Relaxed structures: Fm-3m YSb(100) on Fm-3m PbS(100)

1 cell of YSb(100) on 1 of PbS(100), with [01-1] along [011]; the film is strained by −4.0% and −4.0% in the plane and +0.7% along its normal. The learned potential PET-MAD placed the film on the substrate, for up to three pairs of terminations. DFT then relaxed up to 6 Å on each side of the interface, with the rest of the substrate held and the rest of the film rigid, and the same atoms of each slab alone.

The interface (8 Pb, 8 S, 4 Sb and 4 Y atoms), relaxed in r2SCAN+rVV10:
24
Lattice="4.2033 0 0 0 4.2033 0 0 0 48" pbc="T T F"
Pb 2.106 2.104 7.338
S 0.006 0.008 7.384
S 2.107 2.099 10.115
Pb 0.003 4.201 10.159
S 0 0 13.268
Pb 2.102 2.102 13.268
Pb 0 0 16.24
S 2.102 2.102 16.24
S 0 0 19.213
Pb 2.102 2.102 19.213
Pb 0 0 22.185
S 2.102 2.102 22.185
S 4.201 0.001 25.076
Pb 2.102 2.096 25.099
Pb 0.005 4.189 28.146
S 2.11 2.081 28.285
Y 2.112 2.079 31.059
Sb 0.01 4.18 31.214
Sb 2.114 2.076 34.314
Y 0.012 4.178 34.32
Sb 0.012 4.177 37.403
Y 2.115 2.075 37.501
Y 0.011 4.179 40.411
Sb 2.113 2.077 40.727

The strained slab of Fm-3m YSb(100) alone (4 Sb and 4 Y atoms), relaxed in r2SCAN+rVV10:
8
Lattice="4.2033 0 0 0 4.2033 0 0 0 23.04" pbc="T T F"
Sb 0.027 4.157 6.676
Y 2.129 2.055 6.952
Y 0.027 4.157 9.884
Sb 2.129 2.055 9.999
Sb 0.027 4.157 13.022
Y 2.13 2.054 13.119
Y 0.026 4.159 16.029
Sb 2.128 2.057 16.346
